Relaxed structures: amorphous SiO2/HfO2 with an oxide layer of 75% Cs and 25% Ba

Each slab has the added oxide between SiO2 below and HfO2 above. Learned potentials melted, quenched and relaxed it. DFT then relaxed only its middle, for up to 12 steps.

A slab (Ba2Cs6Hf24O101Si24), relaxed in r2SCAN:
157
Lattice="10.5 0 0 0 10.5 0 0 0 30" pbc="T T F"
O 1.726 0.815 5.118
O 8.563 4.352 5.172
O 9.904 9.843 5.239
O 4.494 1.259 5.317
O 8.873 7.211 5.251
O 7.326 1.817 5.442
O 9.898 2.016 5.476
O 2.766 3.223 5.499
O 5.592 3.574 5.723
Si 0.227 0.651 5.78
Si 2.967 1.622 5.81
Si 8.208 5.837 5.828
O 6.58 5.995 5.78
Si 8.563 2.838 5.857
Si 5.797 2.002 5.985
O 1.761 5.754 6.004
Si 9.53 8.482 6.067
Si 2.728 4.519 6.453
Si 5.654 4.928 6.589
O 0.451 7.987 6.621
O 4.114 5.325 6.714
Si 1.43 6.865 7.155
O 8.553 8.902 7.28
O 0.432 0.506 7.396
O 2.876 1.287 7.405
O 8.64 5.703 7.399
O 8.455 3.114 7.471
O 5.712 1.647 7.556
O 2.737 7.598 7.785
O 2.188 3.916 7.868
O 6.353 4.644 8.035
Si 7.969 4.474 8.245
Si 1.719 0.686 8.38
O 0.811 6.047 8.407
O 6.681 10.021 8.698
Si 8.082 9.222 8.778
Si 5.941 0.938 8.983
O 2.211 9.761 9.038
Si 1.52 4.763 9.086
Si 2.851 8.286 9.252
O 7.947 7.806 9.51
O 9.106 10.162 9.645
O 1.419 1.609 9.669
O 4.426 8.095 9.718
O 4.577 0.527 9.796
O 8.264 4.409 9.812
O 6.742 1.919 9.977
O 0.27 4.289 9.979
O 2.778 5.128 10.05
O 2.035 7.563 10.507
Si 9.456 4.769 10.841
Si 8.084 7.575 11.093
Si 1.447 1.361 11.281
Si 2.587 6.191 11.266
O 9.038 6.297 11.322
Si 4.953 7.854 11.255
Si 9.167 10.365 11.263
Si 4.372 0.313 11.399
Si 6.85 1.974 11.636
O 6.513 7.442 11.571
O 0.159 0.405 11.674
O 2.804 0.57 11.747
O 8.823 8.841 11.84
O 8.045 0.821 11.895
O 4.021 6.674 11.909
O 1.53 2.774 12.022
O 4.683 9.297 11.957
O 5.422 1.257 12.171
O 7.066 3.332 12.339
O 9.818 4.115 12.268
O 1.629 5.48 12.351
Si 0.867 4.041 12.864
Cs 7.85 5.368 14.129
Cs 1.529 9.199 14.3
O 0.948 3.829 14.392
Cs 3.866 2.958 14.706
Cs 7.161 9.926 14.883
O 0.919 0.582 16.389
O 5.74 1.287 16.533
O 9.353 5.419 16.474
Ba 10.15 2.953 16.656
O 0.576 8.24 16.77
O 8.614 0.63 17.045
O 3.18 4.056 17.296
Cs 6.082 4.777 17.389
O 8.535 8.276 17.364
Hf 10.275 9.975 17.537
Hf 9.965 6.794 17.608
Hf 6.919 1.233 18.032
Ba 3.051 1.412 18.166
Cs 3.242 8.148 18.178
O 8.092 2.876 18.594
O 0.919 3.213 18.832
O 1.049 6.156 18.885
Hf 2.505 4.646 18.975
O 6.331 6.963 19.003
O 6.366 9.98 19.011
O 1.189 10.226 18.991
O 5.608 2.515 19.099
Hf 7.751 8.357 19.235
O 9.22 9.747 19.539
O 9.144 6.877 19.552
O 4.075 5.611 19.763
O 3.045 3.117 20.212
Hf 8.088 3.038 20.546
O 4.16 0.814 20.683
O 9.578 1.669 20.722
Hf 5.472 6.549 20.726
Hf 0.705 2.939 20.785
O 9.53 4.402 20.819
Hf 0.134 6.3 20.794
O 4.38 8.268 20.753
Hf 0.245 10.155 20.755
Hf 4.869 2.667 20.874
Hf 5.455 9.893 20.883
O 6.537 4.523 21.195
O 0.89 8.203 21.179
O 6.744 1.419 21.309
O 1.51 4.853 21.274
O 6.956 8.283 21.264
O 1.506 1.162 21.357
O 0.248 2.974 22.937
O 5.498 2.974 22.943
O 0.246 6.475 22.939
O 5.495 6.476 22.944
O 0.245 9.974 22.938
O 5.494 9.975 22.944
O 2.777 2.975 23.137
O 8.025 2.976 23.14
O 2.774 6.474 23.137
O 8.023 6.478 23.141
O 2.773 9.975 23.138
O 8.023 9.976 23.141
Hf 1.662 1.225 23.421
Hf 6.912 1.226 23.429
Hf 1.664 4.723 23.422
Hf 6.913 4.726 23.427
Hf 1.661 8.225 23.422
Hf 6.91 8.226 23.43
Hf 4.248 2.974 24.527
Hf 9.5 2.975 24.525
Hf 4.246 6.473 24.528
Hf 9.499 6.475 24.525
Hf 4.245 9.974 24.528
Hf 9.499 9.975 24.525
O 0.294 1.226 24.893
O 5.543 1.224 24.9
O 0.294 4.723 24.893
O 5.543 4.724 24.898
O 0.294 8.225 24.896
O 3.101 8.225 24.95
O 5.542 8.225 24.903
O 3.101 1.226 24.95
O 8.353 1.226 24.954
O 3.102 4.725 24.951
O 8.355 4.728 24.953
O 8.354 8.227 24.954

A slab (Ba2Cs6Hf24O101Si24), relaxed in r2SCAN:
157
Lattice="10.5 0 0 0 10.5 0 0 0 30" pbc="T T F"
O 0.976 9.902 5.144
O 9.453 1.031 5.152
O 2.692 1.472 5.165
O 3.424 9.337 5.337
O 3.265 4.152 5.387
O 4.354 6.725 5.41
O 9.105 8.671 5.351
O 8.498 3.562 5.534
Si 9.963 10.041 5.664
O 0.69 3.065 5.782
O 5.934 4.643 5.822
Si 2.359 10.477 5.759
Si 9.647 2.476 5.947
Si 2.338 2.895 5.915
O 8.193 6.123 5.878
Si 4.397 5.188 6.025
Si 4.208 8.184 6.157
Si 7.524 4.675 6.262
O 5.645 8.907 6.436
Si 8.807 7.499 6.484
O 10.143 7.243 7.347
O 9.979 10.101 7.286
O 2.252 0.192 7.391
O 9.347 2.107 7.51
O 2.799 2.696 7.471
O 3.351 7.867 7.51
O 7.481 0.161 7.638
O 3.961 5.355 7.593
O 7.769 8.031 7.591
Si 6.704 9.219 7.621
O 7.533 4.379 7.848
Si 9.003 0.622 8.067
Si 2.952 1.328 8.336
Si 3.072 6.487 8.346
O 1.5 6.109 8.479
O 4.458 0.77 8.6
Si 0.048 6.73 8.765
O 5.958 9.164 9.059
Si 8.281 4.565 9.316
O 9.386 5.747 9.261
O 9.078 0.466 9.685
O 0.045 8.012 9.73
O 2.222 1.246 9.75
Si 5.035 10.322 9.752
O 3.462 6.903 9.901
O 9.21 3.38 9.963
O 7.168 4.924 10.43
O 5.937 0.812 10.632
O 3.956 9.486 10.599
O 3.966 3.21 10.671
O 1.375 3.369 10.675
Si 2.674 2.35 10.87
Si 10.344 3.219 11.121
Si 3.385 8.049 11.133
Si 9.227 0.447 11.304
Si 0.247 8.215 11.306
Cs 6.915 7.8 11.54
O 1.817 8.305 11.583
O 10.084 1.74 11.765
O 9.987 9.581 11.766
Si 6.479 1.409 12.028
Si 6.952 4.514 12.033
O 7.135 2.885 12.056
O 10.058 6.979 12.081
O 7.839 0.439 12.182
O 2.68 1.613 12.324
O 10.371 4.297 12.329
O 4.12 7.499 12.406
Ba 3.319 4.953 12.453
O 5.669 5.069 12.706
O 8.158 5.301 12.853
Si 9.745 5.646 13.017
O 5.329 1.228 13.137
Si 3.719 1.523 13.629
O 3.597 2.926 14.421
O 3.274 0.28 14.527
O 10.272 5.872 14.466
Cs 0.245 2.381 14.84
Cs 1.206 8.765 14.884
Cs 5.579 8.925 15.014
Cs 8.11 5.174 16.234
Cs 3.413 5.419 16.416
Ba 3.184 1.48 16.828
O 0.87 0.111 17.161
O 1.204 3.471 17.249
O 5.872 6.921 17.188
O 5.28 10.424 17.357
Hf 6.003 0.166 19.05
O 10.078 5.446 19.013
Hf 6.106 6.815 19.038
O 9.983 8.562 19.041
Hf 0.827 10.289 19.013
O 7.255 1.852 19.095
O 4.65 2.025 19.063
Hf 0.929 3.746 19.091
O 4.795 5.049 19.05
O 7.335 5.117 19.092
O 2.117 5.46 19.123
O 2.096 8.64 19.092
O 7.009 8.799 19.171
O 1.802 1.709 19.259
Hf 5.943 3.504 19.645
Hf 0.701 7.029 19.611
O 9.711 0.238 20.192
O 9.745 3.303 20.274
O 4.516 7.214 20.321
O 4.505 10.366 20.377
Hf 8.518 8.757 20.549
Hf 3.287 1.775 20.62
Hf 8.707 5.249 20.587
Hf 3.47 5.297 20.625
Hf 8.537 1.736 20.675
Hf 3.315 8.789 20.703
O 2.095 3.598 20.994
O 7.351 6.958 20.997
O 9.83 7 21.039
O 7.337 0.005 21.135
O 4.593 3.531 21.099
O 2.049 10.474 21.121
O 7.337 3.546 21.166
O 2.08 7.006 21.172
O 3.229 1.766 22.764
O 8.48 1.766 22.765
O 3.229 5.26 22.762
O 8.479 5.262 22.767
O 3.228 8.765 22.759
O 8.477 8.764 22.765
O 0.701 1.769 22.96
O 5.951 1.761 22.953
O 0.7 5.264 22.958
O 5.951 5.258 22.959
O 0.7 8.765 22.96
O 5.95 8.76 22.956
Hf 1.816 0.016 23.246
Hf 7.067 0.011 23.246
Hf 1.819 3.517 23.248
Hf 7.069 3.51 23.247
Hf 1.814 7.014 23.243
Hf 7.065 7.01 23.247
Hf 4.483 1.76 24.347
Hf 4.48 5.258 24.348
Hf 4.478 8.759 24.345
Hf 9.728 8.763 24.35
Hf 9.732 1.765 24.351
Hf 9.731 5.263 24.351
O 3.185 0.011 24.719
O 8.435 0.014 24.722
O 3.188 3.514 24.723
O 8.437 3.514 24.723
O 3.184 7.015 24.715
O 8.434 7.017 24.722
O 0.377 0.015 24.771
O 5.627 0.01 24.769
O 0.38 3.516 24.776
O 5.63 3.507 24.772
O 0.376 7.012 24.772
O 5.625 7.008 24.771

A slab (Ba2Cs6Hf24O101Si24), relaxed in r2SCAN:
157
Lattice="10.5 0 0 0 10.5 0 0 0 30" pbc="T T F"
O 9.097 1.572 5.092
O 8.231 4.339 5.181
O 7.171 6.848 5.182
O 8.261 9.441 5.238
O 0.413 10.182 5.481
Si 9.341 0.075 5.743
O 3.192 10.084 5.833
Si 8.939 3.014 5.884
O 5.529 4.785 5.852
Si 7.1 5.345 5.862
Si 7.196 8.347 5.87
O 5.653 8.899 5.888
O 5.599 0.946 6.066
O 2.897 3.779 6.305
O 10.487 3.394 6.395
Si 4.717 10.113 6.453
Si 1.708 10.411 6.465
O 1.726 1.472 6.904
O 7.702 2.66 6.907
Si 4.393 4.19 6.911
Si 1.526 3.075 6.969
Si 6.295 1.896 7.205
O 9.164 0.213 7.361
O 7.541 5.536 7.422
O 7.702 8.119 7.399
O 5.116 2.912 7.607
O 1.435 9.415 7.721
O 4.138 5.215 8.144
O 4.487 10.1 8.062
O 6.744 0.899 8.396
Si 7.386 6.855 8.366
O 1.603 3.578 8.502
Si 8.28 0.438 8.681
O 5.848 6.997 8.865
Si 1.486 9.418 9.308
Si 4.97 5.763 9.453
O 8.533 6.636 9.465
O 8.028 9.57 9.541
Si 4.216 10.153 9.648
O 1.058 0.424 9.752
O 8.869 1.484 9.802
O 2.977 9.117 9.868
Si 1.088 4.055 9.95
O 0.523 8.325 9.973
O 10.037 4.52 10.052
O 3.558 1.08 10.238
O 5.87 4.571 10.152
O 1.888 5.306 10.531
O 5.491 9.792 10.502
O 4.095 6.485 10.592
Si 2.008 1.274 10.749
Si 9.143 5.765 10.658
O 1.488 2.792 10.889
Si 7.06 9.366 10.874
Si 8.385 1.459 11.372
Si 6.693 4.211 11.534
Si 2.84 6.14 11.531
Si 0.502 7.938 11.548
O 7.356 2.713 11.615
O 8.013 5.137 11.602
O 7.143 8.02 11.622
O 10.021 6.665 11.69
O 7.495 0.184 11.788
O 1.98 7.44 12.039
O 1.799 0.644 12.234
O 9.726 1.329 12.325
O 0.019 9.199 12.438
O 5.793 4.522 12.821
O 3.258 5.317 12.828
Si 0.339 0.239 12.912
Cs 4.777 0.737 13.25
Si 4.422 4.593 13.806
Cs 0.962 3.564 13.964
Cs 7.669 6.833 14.074
O 3.967 3.133 14.169
O 0.541 0.344 14.47
O 4.63 5.612 15.034
Cs 1.737 7.272 15.658
O 9.861 5.069 16.28
Cs 5.21 8.867 16.281
O 9.004 0.028 16.398
Cs 7.38 2.357 16.394
Hf 0.423 0.503 16.527
O 6.819 5.145 16.598
O 0.499 2.412 16.695
O 8.266 7.816 16.911
O 2.231 10.065 16.863
O 2.651 4.747 17.001
Hf 4.769 5.155 17.122
Hf 0.836 4.248 17.502
Hf 8.417 5.944 17.478
O 4.52 6.81 17.939
Hf 8.527 9.485 18.048
O 6.663 10.233 18.171
O 0.006 10.085 18.427
O 5.178 3.839 18.718
O 10.219 5.649 18.741
Hf 2.405 9.694 18.805
O 7.226 5.753 19.122
O 1.774 7.814 19.17
O 1.083 3.507 19.297
O 8.865 7.943 19.537
O 4.253 10.041 19.474
O 8.451 3.385 19.574
O 1.718 0.662 19.831
O 8.373 0.1 19.965
Hf 6.235 0.028 20.096
Hf 6.618 3.894 20.096
Hf 0.159 7.104 20.22
Hf 10.305 0.27 20.508
Ba 3.175 2.512 20.52
Ba 3.814 6.916 20.512
Hf 10.103 4.006 20.561
Hf 7.515 6.968 20.703
O 5.964 1.98 20.844
O 6.253 8.732 21.017
O 1.035 5.54 21.138
O 9.034 5.776 21.133
O 0.093 2.109 21.246
O 5.989 5.516 21.202
O 0.4 8.978 21.168
O 2.183 0.251 22.792
O 7.434 0.259 22.799
O 7.435 3.749 22.799
O 2.185 3.755 22.793
O 2.184 7.253 22.797
O 7.434 7.253 22.798
O 4.907 0.254 22.988
O 10.155 0.253 22.987
O 4.907 3.752 22.991
O 10.157 3.754 22.99
O 4.908 7.252 22.992
O 10.155 7.254 22.991
Hf 0.771 2.004 23.274
Hf 6.024 2.003 23.284
Hf 0.772 5.504 23.279
Hf 6.021 5.502 23.281
Hf 0.772 9.003 23.278
Hf 6.021 9.005 23.279
Hf 3.435 0.252 24.377
Hf 8.687 0.253 24.382
Hf 3.435 3.751 24.38
Hf 8.687 3.752 24.383
Hf 3.436 7.252 24.381
Hf 8.686 7.253 24.381
O 2.141 2.004 24.747
O 4.582 2.001 24.806
O 7.392 2.006 24.761
O 9.835 2.002 24.803
O 2.141 5.503 24.754
O 4.583 5.501 24.806
O 7.392 5.504 24.754
O 9.833 5.503 24.805
O 2.141 9.007 24.752
O 4.582 9.002 24.803
O 7.391 9.007 24.752
O 9.833 9.003 24.805

A slab (Ba2Cs6Hf24O101Si24), relaxed in r2SCAN:
157
Lattice="10.5 0 0 0 10.5 0 0 0 30" pbc="T T F"
O 8.393 4.509 5.01
O 8.244 7.063 5
O 7.973 9.884 5.085
O 0.347 5.81 5.221
O 7.394 2.097 5.353
O 5.726 4.216 5.485
O 3.001 4.612 5.514
Si 9.213 5.822 5.537
O 9.852 1.128 5.689
Si 7.237 3.66 5.789
Si 8.273 8.459 5.842
Si 8.248 0.815 5.861
O 0.649 3.451 5.932
Si 1.443 4.853 6.025
O 4.195 2.248 6.122
Si 4.308 3.884 6.209
O 9.821 8.393 6.278
Si 0.405 1.994 6.569
O 1.873 1.411 6.819
O 1.326 9.439 7.088
Si 3.43 1.327 7.209
O 9.158 5.789 7.163
O 7.431 8.527 7.257
O 3.8 10.243 7.314
O 7.784 0.582 7.415
O 7.485 3.846 7.402
O 1.698 5.361 7.555
Si 0.031 8.687 7.681
O 4.382 4.26 7.813
O 3.086 7.684 7.876
Si 2.68 9.255 7.936
O 10.147 2.132 7.964
Si 8.338 4.94 8.26
Si 7.905 9.722 8.296
Si 1.965 6.646 8.495
O 0.535 7.417 8.552
O 9.495 9.501 8.625
O 3.798 1.893 8.681
Si 4.824 3.096 8.913
O 7.205 5.715 9.129
O 6.171 2.212 9.166
O 9.38 4.219 9.271
Si 10.233 2.837 9.418
O 2.492 9.835 9.474
O 7.162 10.185 9.665
O 1.236 3.289 9.87
O 2.577 6.068 9.888
Si 6.22 0.941 10.226
O 4.417 3.84 10.238
O 4.822 0.21 10.521
O 9.68 1.878 10.604
Si 3.7 5.197 10.727
Si 6.702 5.873 10.727
Si 3.226 10.486 10.871
O 5.015 6.128 10.979
O 2.694 1.551 11.2
Si 1.952 2.966 11.319
O 6.94 4.347 11.29
O 7.533 7.029 11.364
Cs 10.144 9.08 11.485
O 6.747 1.645 11.602
O 2.726 4.375 11.811
Cs 10.106 5.612 11.858
O 2.966 9.54 12.086
Si 9.839 2.014 12.281
Si 7.07 3.106 12.309
O 0.756 2.883 12.427
O 8.649 3.044 12.725
O 9.88 0.697 13.098
Cs 6.113 8.454 13.305
O 6.16 3.35 13.63
O 7.707 5.801 14.184
O 9.716 7.739 14.286
Cs 2.018 8.656 14.614
Si 9.048 6.436 14.807
O 10.123 5.1 14.898
Cs 2.256 3.32 15.275
Hf 6.569 4.447 15.27
Cs 8.998 0.211 15.783
O 8.179 3.637 16.11
O 5.876 6.18 16.071
Si 9.447 4.601 16.323
O 7.016 8.697 16.317
O 2.751 6.08 16.505
O 8.83 6.209 16.527
O 5.194 3.737 16.646
O 0.07 4.138 17.33
O 1.449 9.759 17.293
Hf 4.378 5.759 17.382
Ba 5.263 10.324 17.491
Hf 7.068 7.282 17.587
Ba 0.767 7.096 17.958
O 4.926 7.478 18.277
O 7.015 1.645 18.504
O 6.759 5.107 18.483
O 9.736 1.654 18.639
Hf 5.766 3.255 18.646
Hf 0.473 0.035 18.745
O 1.776 1.806 18.718
O 9.694 9.008 18.656
O 4.356 1.935 18.943
O 6.845 8.8 18.982
O 4.162 4.649 19.105
Hf 0.484 3.337 19.159
O 8.557 6.798 19.211
O 1.365 5.099 19.489
O 4.022 9.98 19.834
O 9.092 3.691 19.924
Hf 8.224 1.802 20.065
Hf 3.074 1.263 20.227
Hf 8.45 8.74 20.247
Hf 7.698 5.343 20.273
Hf 5.202 8.453 20.291
O 1.478 10.458 20.524
O 6.591 3.3 20.56
O 9.172 0.084 20.651
Hf 2.979 5.003 20.671
O 6.028 6.596 20.72
O 2.038 3.04 20.95
O 2.641 6.911 21.03
O 6.64 9.658 21.191
O 8.174 7.306 21.775
O 10.374 8.45 21.879
O 9.949 4.511 22.217
O 4.706 4.879 22.275
Hf 0.631 10.409 22.349
O 4.723 1.5 22.435
O 7.337 1.498 22.384
O 10.044 1.602 22.413
O 7.234 4.944 22.394
O 4.773 8.349 22.399
O 1.952 4.972 22.618
Hf 1.282 6.968 22.601
Hf 6.213 3.226 22.77
Hf 6.319 6.759 22.801
O 2.023 1.313 22.942
Hf 0.881 3.17 22.878
O 2.045 8.917 23.148
Hf 6.12 10.438 23.113
Hf 8.895 8.181 23.472
O 6.919 8.707 23.602
Hf 8.806 4.872 23.796
O 10.198 6.605 23.808
Hf 8.673 1.559 23.949
Hf 3.499 4.975 23.92
O 9.633 10.08 23.911
Hf 3.599 1.695 24.081
Hf 3.74 8.322 24.057
O 4.846 3.296 24.311
O 7.567 3.311 24.279
O 7.768 6.546 24.298
O 4.925 6.587 24.32
O 10.042 3.229 24.43
O 2.47 6.73 24.362
O 2.369 3.305 24.483
O 4.3 10.276 24.506
O 7.057 0.616 24.688

A slab (Ba2Cs6Hf24O101Si24), relaxed in r2SCAN:
157
Lattice="10.5 0 0 0 10.5 0 0 0 30" pbc="T T F"
O 4.413 2.258 5.084
O 3.94 5.146 5.134
O 2.058 3.404 5.273
O 4.41 7.723 5.388
O 2.868 0.084 5.545
O 1.858 6.798 5.543
O 5.436 10.142 5.476
Si 3.628 3.621 5.618
O 9.622 7.086 5.592
Si 4.308 0.776 5.833
O 0.536 1.276 5.782
O 7.02 7.79 5.75
Si 3.434 6.524 5.87
Si 5.616 8.594 6.039
O 0.703 9.109 5.963
O 10.113 3.799 6.114
Si 0.883 2.815 6.202
O 7.891 5.193 6.223
Si 0.564 7.515 6.22
Si 8.194 6.815 6.344
Si 1.424 10.497 6.281
O 8.135 2.381 6.935
Si 8.693 3.921 6.887
O 3.928 3.719 7.207
O 4.317 1.161 7.424
O 3.536 6.479 7.48
O 1.507 2.741 7.718
O 5.439 8.671 7.656
O 0.491 7.145 7.816
O 1.609 0.13 7.903
O 8.406 7.182 7.924
O 6.822 0.281 7.953
Si 7.302 1.797 8.219
Si 4.563 2.6 8.161
O 6.127 2.892 8.259
O 8.848 4.271 8.448
Si 1.221 1.483 8.706
Si 6.03 9.64 8.806
O 10.124 1.39 8.92
Si 9.74 7.282 8.863
Si 4.143 6.255 8.97
O 5.632 5.627 9.217
O 3.02 5.331 9.619
O 4.019 2.645 9.659
O 9.811 8.734 9.671
O 7.816 1.656 9.76
O 7.014 8.82 9.782
O 4.774 10.108 9.775
O 0.545 4.576 9.862
O 4.186 7.609 9.875
Si 9.35 4.547 9.977
O 9.468 6.277 10.095
O 1.824 1.542 10.191
Si 9.347 1.646 10.3
Si 1.857 5.016 10.648
O 7.801 4.57 10.662
Si 6.327 5.239 10.682
Si 4.202 8.937 10.772
Si 3.055 2.357 10.943
O 9.602 3.064 10.985
Si 9.617 9.236 11.195
O 9.584 0.368 11.316
Si 6.837 8.254 11.277
O 2.381 3.754 11.539
O 6.714 6.686 11.464
O 2.765 8.939 11.504
O 5.384 4.432 11.645
O 1.653 6.365 11.605
O 5.438 8.861 11.914
O 8.223 8.754 11.996
O 3.679 1.511 12.107
O 0.273 8.603 12.135
Cs 6.373 1.99 12.324
Si 1.751 7.863 12.284
Cs 9.199 5.914 13.125
Cs 4.224 5.649 13.728
Cs 1.953 0.395 13.796
O 2.128 7.791 13.806
Cs 6.078 9.817 15.278
O 2.352 4.067 15.653
O 5.128 2.271 15.767
Ba 10.478 2.851 16.05
O 7.825 4.632 16.202
Cs 1.558 6.834 16.448
O 8.126 1.533 16.637
Hf 6.714 2.995 16.68
O 2.047 1.577 16.824
Hf 3.486 3.111 16.806
O 5.253 4.334 17.376
O 10.208 4.678 17.626
Hf 8.549 5.678 17.819
O 10.341 0.884 18.243
O 9.749 7.296 18.232
O 6.753 9.816 18.326
O 6.685 6.81 18.432
O 3.565 7.12 18.434
O 3.794 1.811 18.539
O 6.566 2.004 18.518
O 3.458 9.838 18.496
Hf 8.427 0.669 18.649
Hf 1.807 0.681 18.657
O 2.954 4.294 18.742
Hf 4.922 5.761 18.823
Hf 5.151 0.31 19.042
O 8.039 4.414 19.262
O 1.358 9.4 19.688
O 8.708 9.472 19.822
Ba 0.359 4.336 19.988
Hf 10.253 8.127 19.976
Hf 6.916 8.204 19.965
Hf 3.224 8.296 19.965
Hf 3.59 3.019 20.111
Hf 6.904 3.119 20.184
O 5.215 4.275 20.218
O 1.82 1.88 20.331
O 8.404 1.718 20.403
O 5.138 9.368 20.367
O 1.533 6.962 20.537
O 5.185 1.681 20.618
O 5.101 6.924 20.55
O 8.552 6.996 20.606
O 3.351 2.929 22.193
O 6.852 2.929 22.193
O 10.35 2.931 22.195
O 3.35 8.18 22.198
O 6.855 8.178 22.201
O 10.35 8.182 22.203
O 3.353 0.403 22.39
O 6.856 0.402 22.393
O 10.353 0.404 22.392
O 3.351 5.655 22.394
O 6.854 5.653 22.393
O 10.353 5.656 22.395
Hf 1.603 1.518 22.678
Hf 5.105 1.516 22.677
Hf 8.604 1.518 22.68
Hf 1.602 6.77 22.686
Hf 5.104 6.767 22.684
Hf 8.603 6.769 22.687
Hf 3.352 4.179 23.779
Hf 6.853 4.179 23.779
Hf 10.352 4.182 23.781
Hf 3.353 9.432 23.782
Hf 6.855 9.432 23.784
Hf 10.353 9.434 23.785
O 1.605 2.887 24.149
O 5.103 2.888 24.147
O 1.602 0.08 24.205
O 5.104 0.08 24.204
O 8.605 0.078 24.208
O 8.6 2.886 24.152
O 1.601 5.328 24.209
O 5.103 5.328 24.207
O 8.603 5.327 24.209
O 1.608 8.138 24.157
O 5.1 8.139 24.152
O 8.601 8.136 24.161

A slab (Ba2Cs6Hf24O101Si24), relaxed in r2SCAN:
157
Lattice="10.5 0 0 0 10.5 0 0 0 30" pbc="T T F"
O 0.461 9.756 5.016
O 0.655 1.933 5.121
O 9.621 7.134 5.211
O 3.019 0.403 5.449
O 9.746 4.379 5.515
Si 1.363 0.512 5.625
Si 9.87 8.713 5.71
O 8.379 9.39 5.699
Si 10.28 2.947 6.106
O 5.738 10.232 6.128
Si 9.252 5.818 6.159
Si 4.124 10.233 6.506
O 8.962 2.128 6.644
O 7.651 5.815 6.564
O 4.944 6.432 6.642
O 3.642 8.702 6.567
Si 7.14 9.61 6.756
O 2.16 6.698 7.105
O 1.25 0.537 7.242
O 0.056 8.493 7.162
Si 3.674 7.267 7.277
O 0.745 3.134 7.422
Si 6.43 6.566 7.357
O 6.796 8.162 7.42
O 10.139 5.967 7.515
Si 0.728 7.141 7.758
O 7.773 0.113 7.87
O 4.055 0.388 8
Si 8.644 1.46 8.096
Si 0.999 1.764 8.278
O 10.075 1.297 8.875
O 6.143 5.999 8.879
O 3.961 7.389 8.873
O 2.209 1.91 9.252
O 7.878 2.252 9.348
O 0.834 7.386 9.335
Si 3.545 1.005 9.391
Si 4.848 6.358 9.786
O 4.539 2.121 10.023
O 4.194 4.915 10.041
O 3.119 10.228 10.272
Si 4.099 3.489 10.836
Si 8.313 2.032 10.922
Si 0.953 7.076 10.916
O 1.184 5.504 11.127
O 5.337 7.103 11.149
O 8.964 0.558 11.173
O 5.586 9.858 11.304
O 2.618 3.351 11.397
O 2.187 8.016 11.43
O 9.365 3.175 11.49
Si 2.344 9.611 11.537
O 10.114 7.515 11.712
O 0.916 10.307 11.674
O 7.656 8.054 11.781
Si 6.095 8.379 11.828
O 7.094 2.13 11.971
O 5.108 3.557 12.082
Si 10.021 0.213 12.342
Si 2.004 4.621 12.271
Ba 7.511 5.107 12.705
Si 8.996 8.002 12.775
O 3.272 9.971 12.822
Si 4.874 10.143 12.788
Si 5.913 2.505 13.046
Si 10.011 3.079 13.071
O 3.004 5.5 13.056
O 0.916 3.821 13.167
O 9.408 9.514 13.25
O 10.236 1.469 13.329
O 5.222 1.059 13.444
O 5.564 8.74 13.383
O 8.702 7.009 13.965
O 9.021 3.711 14.119
O 6.306 3.388 14.291
Cs 4.451 6.02 15.206
Cs 8.286 0.963 15.836
Cs 8.77 5.593 16.443
Cs 1.204 2.496 16.93
Cs 5.048 2.947 17.003
Cs 0.991 8.459 17.015
O 2.844 5.056 17.512
Ba 5.102 8.662 17.536
O 6.335 0.286 17.726
O 6.401 6.218 17.756
O 9.966 0.041 17.904
O 3.053 10.248 17.977
O 0.909 4.162 19.414
Hf 2.904 5.408 19.362
O 8.184 1.85 19.51
O 4.846 4.509 19.51
O 8.232 4.493 19.5
O 8.517 6.982 19.538
O 4.293 7.056 19.459
Hf 6.449 0.673 19.612
O 4.652 1.826 19.573
Hf 6.51 5.721 19.604
O 1.17 6.772 19.556
Hf 9.734 0.459 19.727
O 1.227 1.341 19.714
Hf 3.122 0.427 19.777
Hf 9.977 5.455 20.033
O 5.057 9.731 20.095
O 7.87 9.841 20.2
O 10.241 9.227 20.725
O 2.709 9.293 20.914
O 2.872 4.098 21.043
Hf 1.186 2.87 21.105
Hf 4.712 3.161 21.136
Hf 4.487 8.103 21.112
Hf 8.392 8.171 21.071
Hf 8.132 3.084 21.159
Hf 1.245 7.972 21.176
O 6.438 7.211 21.299
O 6.479 4.268 21.378
O 9.928 4.149 21.509
O 2.971 1.647 21.633
O 9.893 1.629 21.587
O 6.444 1.691 21.57
O 2.932 6.833 21.675
O 9.98 6.824 21.653
O 1.192 2.8 23.264
O 4.689 2.801 23.262
O 8.19 2.802 23.262
O 1.194 8.053 23.258
O 4.692 8.051 23.259
O 8.194 8.053 23.259
O 1.191 0.273 23.458
O 4.691 0.274 23.454
O 8.193 0.276 23.456
O 1.188 5.524 23.458
O 4.692 5.525 23.457
O 8.189 5.524 23.456
Hf 2.941 1.388 23.746
Hf 6.442 1.389 23.744
Hf 9.943 1.389 23.747
Hf 2.94 6.638 23.742
Hf 6.441 6.64 23.743
Hf 9.939 6.638 23.744
Hf 1.19 4.052 24.848
Hf 4.69 4.052 24.846
Hf 8.188 4.052 24.846
Hf 1.191 9.3 24.845
Hf 4.691 9.302 24.844
Hf 8.192 9.303 24.844
O 2.941 2.756 25.219
O 6.44 2.756 25.216
O 9.942 2.757 25.219
O 2.94 8.007 25.213
O 6.443 8.008 25.214
O 9.941 8.007 25.215
O 2.94 5.198 25.269
O 6.44 5.198 25.271
O 9.937 5.198 25.272
O 2.942 10.447 25.272
O 6.44 10.448 25.268
O 9.94 10.449 25.273
